Relaxed structures from a DFT study of Al(NMe2)3 adsorbed on bare α-Al2O3(0001)

They can include metastable forms and reference structures, such as a clean host or a free molecule. Learned potentials proposed many of the starting structures, and made any amorphous part.

A slab (Al57C6H18N3O84), relaxed in r2SCAN+rVV10 with the first 35 atoms held:
168
Lattice="12.5758 0 0 -6.2879 10.891 0 0 0 31" pbc="T T F"
Al 0.001 0 5
Al 8.085 1.556 5
Al 3.594 3.112 5
Al -0.897 4.668 5
Al 7.187 6.224 5
Al 2.696 7.78 5
Al -1.796 9.335 5
O 11.002 0.59 5.137
O 1.299 1.069 5.137
O 3.871 1.453 5.137
O 6.511 2.146 5.137
O 9.383 2.625 5.137
O -0.621 3.009 5.137
O 2.019 3.702 5.137
O 4.892 4.181 5.137
O 7.464 4.565 5.137
O -2.472 5.258 5.137
O 0.401 5.737 5.137
O 2.972 6.121 5.137
O 5.612 6.814 5.137
O -4.091 7.293 5.137
O -1.519 7.677 5.137
O 1.121 8.369 5.137
O 3.994 8.848 5.137
O 6.565 9.233 5.137
O -3.37 9.925 5.137
O -0.498 10.404 5.137
O 2.074 10.789 5.137
Al 5.391 1.038 6.002
Al 0.899 2.594 6.002
Al 8.984 4.149 6.002
Al 4.492 5.705 6.002
Al 0.001 7.261 6.002
Al -4.49 8.817 6.002
Al 3.594 10.373 6.002
Al 2.696 0.519 6.278
Al 10.779 2.077 6.283
Al 6.291 3.631 6.284
Al 1.796 5.186 6.284
Al -2.695 6.74 6.284
Al 5.392 8.297 6.284
Al 0.899 9.856 6.284
O 4.283 0.062 7.272
O 6.796 0.556 7.286
O 9.588 0.931 7.287
O -0.221 1.619 7.276
O 2.298 2.123 7.271
O 5.107 2.495 7.276
O 7.873 3.176 7.275
O 10.382 3.674 7.275
O 0.613 4.051 7.286
O 3.377 4.738 7.278
O 5.895 5.236 7.287
O 8.697 5.598 7.275
O -1.107 6.281 7.287
O 1.407 6.784 7.294
O 4.202 7.161 7.294
O 6.966 7.84 7.287
O -3.087 8.334 7.276
O -0.279 8.71 7.278
O 2.478 9.394 7.294
O 4.989 9.89 7.278
O -4.782 10.264 7.271
Al 8.085 1.568 8.187
Al 3.593 3.121 8.152
Al -0.907 4.662 8.187
Al 7.197 6.218 8.187
Al 2.696 7.78 8.196
Al -1.788 9.332 8.152
Al 6.281 10.886 8.152
Al 5.413 1.04 8.599
Al 0.886 2.612 8.599
Al 8.983 4.149 8.578
Al 4.499 5.716 8.58
Al 0.007 7.25 8.581
Al -4.5 8.797 8.599
Al 3.581 10.373 8.58
O 1.119 0.961 9.423
O 3.867 1.663 9.423
O 6.709 2.039 9.45
O -0.628 3.235 9.45
O 8.293 7.174 9.45
O -3.187 9.824 9.423
O 8.366 0.096 9.508
O 11.164 0.47 9.467
O 9.199 2.541 9.487
O 2.207 3.569 9.49
O 4.707 4.101 9.467
O 7.482 4.767 9.487
O -2.307 5.141 9.487
O 0.227 5.641 9.508
O 3 6.319 9.511
O 5.782 6.711 9.508
O -1.496 7.878 9.467
O 1.279 8.246 9.511
O 3.808 8.774 9.511
O 6.587 9.461 9.49
O -0.706 10.308 9.49
Al 2.696 0.519 10.247
Al 10.787 2.082 10.465
Al 6.291 3.621 10.465
Al 1.796 5.145 10.516
Al -2.704 6.745 10.465
Al 5.427 8.318 10.516
Al 0.864 9.876 10.516
Al 0.013 0.02 10.725
Al 3.605 3.092 10.725
Al -1.819 9.336 10.725
Al 8.046 1.549 10.783
Al -0.871 4.637 10.783
Al 7.201 6.262 10.783
Al 2.696 7.78 10.783
O -0.367 1.554 11.521
O 5.123 2.653 11.521
O -2.958 8.241 11.521
O 6.891 0.465 11.647
O 9.596 1.144 11.62
O 7.676 3.081 11.637
O -2.013 3.551 11.637
O 0.645 4.179 11.647
O 3.21 4.597 11.644
O 6.075 5.122 11.62
O 8.712 5.816 11.637
O -1.296 6.183 11.62
O 1.583 6.653 11.643
O 4.228 7.379 11.643
O 6.839 7.804 11.647
O -0.318 8.925 11.644
O 2.276 9.307 11.643
O 5.194 9.817 11.644
O 2.505 1.934 11.651
Al 8.983 4.149 11.681
Al 4.493 5.708 11.657
Al 0.003 7.259 11.657
Al 3.591 10.372 11.657
O -4.722 10.538 11.65
O -2.272 10.868 11.651
Al 5.355 1.07 12.14
Al 0.889 2.546 12.14
Al -4.444 8.832 12.14
Al 2.695 0.519 13.002
H 12.096 0.431 13.716
H 4.205 3.314 13.716
H -1.928 8.706 13.717
N 4.512 1.218 13.873
N 1.182 1.744 13.873
N -3.896 9.488 13.873
C -0.104 1.208 14.376
H -0.857 2.005 14.397
C 4.691 2.6 14.375
H 5.758 2.854 14.396
H 2.365 3.418 14.434
H -3.102 7.592 14.397
C -2.789 8.642 14.376
H 6.638 9.676 14.433
H -0.917 10.248 14.435
C 5.163 0.334 14.861
C 1.622 2.75 14.86
C -4.988 9.365 14.859
H 6.122 0.767 15.169
H 0.768 3.365 15.167
H 7.481 8.318 15.165
H 0.002 0.819 15.392
H 4.301 2.703 15.392
H -2.506 8.929 15.392
H 4.551 0.208 15.761
H 2.036 2.285 15.761
H -4.792 9.956 15.761

A slab (Al57C6H18N3O84), relaxed in r2SCAN+rVV10 with the first 35 atoms held:
168
Lattice="12.5758 0 0 -6.2879 10.891 0 0 0 31" pbc="T T F"
Al 0.001 0 5
Al 8.085 1.556 5
Al 3.594 3.112 5
Al -0.897 4.668 5
Al 7.187 6.224 5
Al 2.696 7.78 5
Al -1.796 9.335 5
O 11.002 0.59 5.137
O 1.299 1.069 5.137
O 3.871 1.453 5.137
O 6.511 2.146 5.137
O 9.383 2.625 5.137
O -0.621 3.009 5.137
O 2.019 3.702 5.137
O 4.892 4.181 5.137
O 7.464 4.565 5.137
O -2.472 5.258 5.137
O 0.401 5.737 5.137
O 2.972 6.121 5.137
O 5.612 6.814 5.137
O -4.091 7.293 5.137
O -1.519 7.677 5.137
O 1.121 8.369 5.137
O 3.994 8.848 5.137
O 6.565 9.233 5.137
O -3.37 9.925 5.137
O -0.498 10.404 5.137
O 2.074 10.789 5.137
Al 5.391 1.038 6.002
Al 0.899 2.594 6.002
Al 8.984 4.149 6.002
Al 4.492 5.705 6.002
Al 0.001 7.261 6.002
Al -4.49 8.817 6.002
Al 3.594 10.373 6.002
Al 2.696 0.516 6.279
Al 10.78 2.074 6.29
Al 6.292 3.632 6.279
Al 1.795 5.189 6.279
Al -2.694 6.742 6.281
Al 5.389 8.299 6.29
Al 0.9 9.855 6.29
O 4.278 0.059 7.277
O 6.798 0.563 7.29
O 9.594 0.934 7.302
O -0.216 1.613 7.29
O 2.294 2.112 7.26
O 5.11 2.486 7.26
O 7.871 3.173 7.284
O 10.376 3.673 7.276
O 0.608 4.046 7.277
O 3.378 4.738 7.26
O 5.896 5.231 7.277
O 8.694 5.606 7.278
O -1.116 6.282 7.278
O 1.403 6.786 7.284
O 4.2 7.161 7.29
O 6.977 7.849 7.276
O -3.084 8.339 7.278
O -0.283 8.705 7.276
O 2.48 9.397 7.302
O 4.996 9.896 7.302
O -4.78 10.268 7.284
Al 3.594 3.112 8.081
Al 0.009 0 8.197
Al 8.081 1.563 8.197
Al -0.904 4.663 8.171
Al 7.185 6.232 8.171
Al 2.691 7.773 8.197
Al -1.788 9.333 8.171
Al 5.398 1.023 8.606
Al 0.882 2.595 8.606
Al 8.983 4.149 8.57
Al 4.501 5.719 8.606
Al 0.001 7.261 8.57
Al -4.491 8.818 8.57
Al 3.594 10.373 8.6
O 3.861 1.668 9.423
O -0.641 3.221 9.446
O 2.209 3.603 9.423
O 4.711 4.066 9.423
O 5.806 6.725 9.446
O -0.671 10.281 9.446
O 8.368 0.108 9.514
O 11.181 0.48 9.514
O 1.133 0.983 9.49
O 6.669 2.046 9.49
O 9.184 2.553 9.518
O 7.485 4.769 9.47
O -2.314 5.141 9.484
O 0.213 5.654 9.47
O 2.98 6.308 9.489
O 8.304 7.214 9.484
O -1.497 7.873 9.484
O 1.283 8.233 9.518
O 3.808 8.748 9.514
O 6.602 9.441 9.518
O -3.205 9.805 9.47
Al 2.722 0.524 10.452
Al 10.805 2.082 10.513
Al 6.271 3.651 10.452
Al 1.788 5.162 10.452
Al -2.694 6.743 10.486
Al 5.384 8.272 10.513
Al 0.88 9.873 10.513
Al 3.594 3.112 10.551
Al -0.889 4.645 10.745
Al 7.162 6.228 10.746
Al -1.78 9.355 10.746
Al 0.021 0.038 10.798
Al 8.042 1.555 10.798
Al 2.718 7.743 10.798
O 4.122 0.008 11.524
O 0.641 4.207 11.523
O 6.018 5.122 11.524
O 9.596 1.147 11.643
O 7.639 3.093 11.649
O -2.015 3.561 11.637
Al 8.973 4.145 11.625
O 8.69 5.81 11.611
O -1.29 6.177 11.611
O 1.588 6.625 11.648
Al 0.01 7.254 11.624
O 6.787 7.745 11.637
O -2.906 8.241 11.611
Al -4.49 8.828 11.623
O -0.279 8.921 11.637
O 2.295 9.293 11.643
O 5.178 9.788 11.643
O -4.733 10.509 11.648
O 6.891 0.483 11.66
O -0.333 1.571 11.659
O 2.563 2.077 11.681
O 5.006 2.737 11.681
O 3.212 4.523 11.68
O 4.222 7.282 11.659
Al 3.594 10.373 11.727
Al 0.938 2.637 12.149
Al 4.509 5.648 12.15
Al 5.332 1.05 12.151
Al 3.592 3.111 13.109
H 3.046 0.018 13.71
H 6.545 4.188 13.714
H 1.183 5.131 13.713
N 4.594 1.449 13.904
N 1.649 3.074 13.904
N 4.53 4.812 13.904
C 3.862 0.255 14.387
H -0.107 4.153 14.403
C 0.979 4.304 14.388
C 5.93 4.778 14.388
H 6.342 5.794 14.403
H -1.753 10.281 14.406
H 1.509 1.026 14.459
H 6.433 2.355 14.469
H 2.826 5.955 14.46
C 5.666 1.71 14.889
C 1.331 2.011 14.881
C 3.767 5.615 14.883
H 6.145 0.767 15.17
H 0.271 2.065 15.152
H 4.344 6.504 15.159
H 3.485 0.408 15.402
H 5.986 4.38 15.405
H 1.296 4.552 15.405
H 1.914 2.114 15.803
H 5.277 2.17 15.805
H 3.562 5.054 15.801
